Relaxed surfaces of CsGaS2 (C2/c)

Miller indices refer to the conventional cell with roughly a = 7.5 Å, b = 12.4 Å, c = 5.9 Å, beta = 113.0°. A slab's termination, or an adsorbate's site, needn't be the most stable one. Unless it was free, the lattice is the bulk crystal's, which may come from another functional.

A (22-1) slab (8 Cs, 8 Ga and 16 S atoms), relaxed in r2SCAN with the first 16 atoms held:
32
Lattice="7.2209 0 0 1.5018 11.1883 0 0 0 27.2829" pbc="T T F"
Ga 1.685 1.925 11.317
S 2.985 3.722 11.872
Cs 7.502 10.171 11.958
S 3.913 11.043 11.964
S 7.511 6.447 12.192
Cs 3.922 7.319 12.198
S 6.937 2.579 12.284
Ga 1.016 4.377 12.839
Ga 7.707 6.811 14.444
S 1.786 8.609 14.998
Cs 4.801 3.869 15.084
S 1.212 4.741 15.091
S 4.81 0.145 15.319
Cs 1.221 1.018 15.325
S 5.738 7.466 15.411
Ga 7.038 9.264 15.966
S 4.987 6.001 8.406
Ga 4.55 8.064 8.596
S 5.759 9.924 8.814
Cs 1.333 5.578 8.856
S 1.529 1.571 9.063
Cs 5.074 2.519 9.162
S 2.511 8.845 9.154
Ga 3.767 10.687 9.68
Ga 4.955 0.501 17.603
S 6.211 2.343 18.129
Cs 3.649 8.67 18.121
S 7.194 9.618 18.219
Cs 7.39 5.61 18.427
S 2.964 1.265 18.468
Ga 4.173 3.124 18.687
S 3.736 5.187 18.877

A (111) slab (6 Cs, 6 Ga and 12 S atoms), relaxed in r2SCAN:
24
Lattice="7.2209 0 0 2.1219 10.0025 0 0 0 25.1472" pbc="T T F"
S 3.673 2.663 8.396
S 7.761 9.286 8.509
Ga 5.48 1.383 8.577
Cs 1.354 5.906 8.706
S 5.03 6.155 9.458
Cs 4.024 9.697 9.45
S 6.913 2.768 9.627
Ga 4.914 3.92 9.846
Ga 4.38 6.201 11.651
S 4.207 3.951 12.03
S 2.423 7.328 12.002
Cs 5.429 0.346 12.259
Cs 7.813 4.283 12.888
S 1.814 0.677 13.118
S 5.721 7.303 13.145
Ga 3.763 8.43 13.496
Ga 1.107 0.708 15.301
S 6.33 1.86 15.52
Cs 4.119 4.934 15.697
S 3.114 8.476 15.689
Cs 6.79 8.725 16.442
Ga 7.763 3.246 16.57
S 7.604 5.345 16.638
S 2.349 1.965 16.751

A (13-1) slab (8 Cs, 8 Ga and 16 S atoms), relaxed in r2SCAN:
32
Lattice="7.5355 0 0 -0.229 10.2225 0 0 0 28.2991" pbc="T T F"
S 2.433 4.167 8.185
Cs 6.146 3.439 8.367
S 2.558 8.145 8.704
Ga 3.193 6.013 8.869
S 5.967 10.057 9.523
Ga 4.4 8.468 10.017
S 5.099 6.28 10.06
Cs 2.136 1.395 10.25
Cs 0.497 7.584 11.603
Ga 5.751 0.478 11.662
S 5.179 2.692 11.833
S 3.872 9.197 12.145
S 1.108 4.152 12.867
S 0.008 0.482 13.104
Ga 6.943 2.68 13.282
Cs 4.368 5.874 13.602
Cs 3.168 1.572 14.697
Ga 0.592 4.767 15.017
S -0.008 6.965 15.195
S 6.428 3.295 15.432
S 3.434 8.472 16.154
S 2.357 4.755 16.466
Ga 1.784 6.968 16.637
Cs 6.81 10.085 16.696
Cs 5.4 6.051 18.05
S 2.436 1.167 18.239
Ga 2.906 9.201 18.282
S 1.339 7.612 18.776
Ga 4.342 1.433 19.43
S 4.748 9.524 19.595
Cs 1.389 4.008 19.933
S 5.103 3.279 20.114

A (132) slab (12 Cs, 12 Ga and 24 S atoms), relaxed in r2SCAN:
48
Lattice="10.2251 0 0 2.9492 12.4936 0 0 0 28.5171" pbc="T T F"
S 5.635 9.098 8.451
S 9.572 9.59 9.008
Cs 6.108 0.696 9.138
S 9.2 2.047 9.524
Ga 7.422 9.233 9.531
Cs 3.034 11.123 9.519
Ga 1.011 2.551 9.721
S 1.897 4.539 10.135
S 2.659 1.157 10.366
S 5.584 3.63 10.955
Cs 4.436 7.131 11.097
Ga 3.378 3.187 11.23
Cs 8.819 5.363 11.323
Ga 9.817 9.458 11.274
S 7.638 8.911 11.767
S 10.558 11.409 12.21
S 11.312 8.022 12.252
S 3.994 10.388 12.962
Ga 5.486 3.648 13.238
Cs 10.174 1.399 13.261
Ga 11.987 9.967 13.265
Cs 7.196 12.181 13.43
S 3.25 3.236 13.518
S 6.182 5.639 14.114
S 6.823 2.211 14.403
S 9.755 4.614 14.999
Cs 8.759 8.163 15.087
Ga 7.519 4.202 15.279
Cs 2.831 6.451 15.256
Ga 3.968 10.377 15.252
S 11.961 9.956 15.555
S 5.397 8.935 16.307
S 4.643 12.322 16.265
S 8.317 11.433 16.75
Cs 4.186 2.488 17.195
Ga 6.138 10.886 17.243
Ga 9.627 4.663 17.287
Cs 8.57 0.719 17.42
S 7.422 4.221 17.562
S 10.347 6.693 18.151
S 0.883 3.311 18.382
Ga 1.77 5.299 18.796
S 3.805 5.803 18.993
Cs 2.696 9.221 18.998
Ga 8.532 11.111 18.986
Cs 6.898 7.154 19.379
S 6.383 10.754 19.509
S 10.32 11.246 20.066

A (112) slab (10 Cs, 10 Ga and 20 S atoms), relaxed in r2SCAN:
40
Lattice="7.2209 0 0 -1.7781 15.7693 0 0 0 27.6225" pbc="T T F"
S 1.222 5.752 8.193
Ga 1.17 7.809 8.614
Cs 4.808 6.036 8.763
S -0.555 9.21 8.756
Cs 4.568 12.181 9.673
S 2.749 8.919 9.798
S 3.886 15.523 10.306
Ga 0.826 10.056 10.37
S 1.028 12.314 10.491
Ga 5.555 1.769 10.881
S 3.795 3.138 10.927
Cs 0.172 15.727 11.311
Cs 1.479 6.003 11.896
S -0.259 2.824 12.284
S 0.223 9.607 12.54
Ga 4.996 3.961 12.703
Ga 0.436 11.878 12.66
S 5.157 6.222 12.815
Cs 3.844 9.775 13.32
S 5.727 12.913 13.307
S 1.837 12.609 14.315
Cs 3.721 15.747 14.302
S 4.186 3.532 14.807
Ga 4.347 5.793 14.919
Ga -0.092 13.644 14.963
S 1.899 0.146 15.083
S 2.381 6.93 15.338
Cs 0.643 3.75 15.726
Cs 0.172 9.796 16.311
S 5.548 6.615 16.695
Ga 3.788 7.984 16.741
S -0.684 13.208 17.131
S 3.679 10 17.317
Ga -0.482 15.466 17.252
S 6.594 0.834 17.824
Cs 2.997 13.342 17.949
S 2.677 0.543 18.867
Cs 4.535 3.718 18.859
Ga 0.952 1.944 19.008
S 0.899 4.002 19.429

A (021) slab (6 Cs, 6 Ga and 12 S atoms), relaxed in r2SCAN:
24
Lattice="7.5049 0 0 1.445 8.236 0 0 0 27.7835" pbc="T T F"
S 7.764 3.598 8.054
S 5.34 6.731 8.656
Ga 6.921 5.21 9.082
Cs 0.418 0.529 9.583
Cs 3.079 4.183 9.997
Ga 5.779 7.328 10.807
S 7.566 5.917 11.147
S 4.814 1.271 11.332
S 4.05 6.983 12.261
S 1.43 2.378 12.738
Ga 3.152 0.878 12.869
Cs 5.765 4.031 13.714
Cs 8.382 7.82 14.069
Ga 2.046 2.737 14.915
S 3.767 1.236 15.046
S 2.593 4.867 15.523
S 7.889 2.344 16.451
S 6.581 5.933 16.637
Ga 0.864 4.523 16.977
Cs 3.564 7.668 17.787
Cs 4.779 3.086 18.2
Ga 7.226 6.64 18.701
S 1.302 5.12 19.128
S 4.938 0.017 19.73
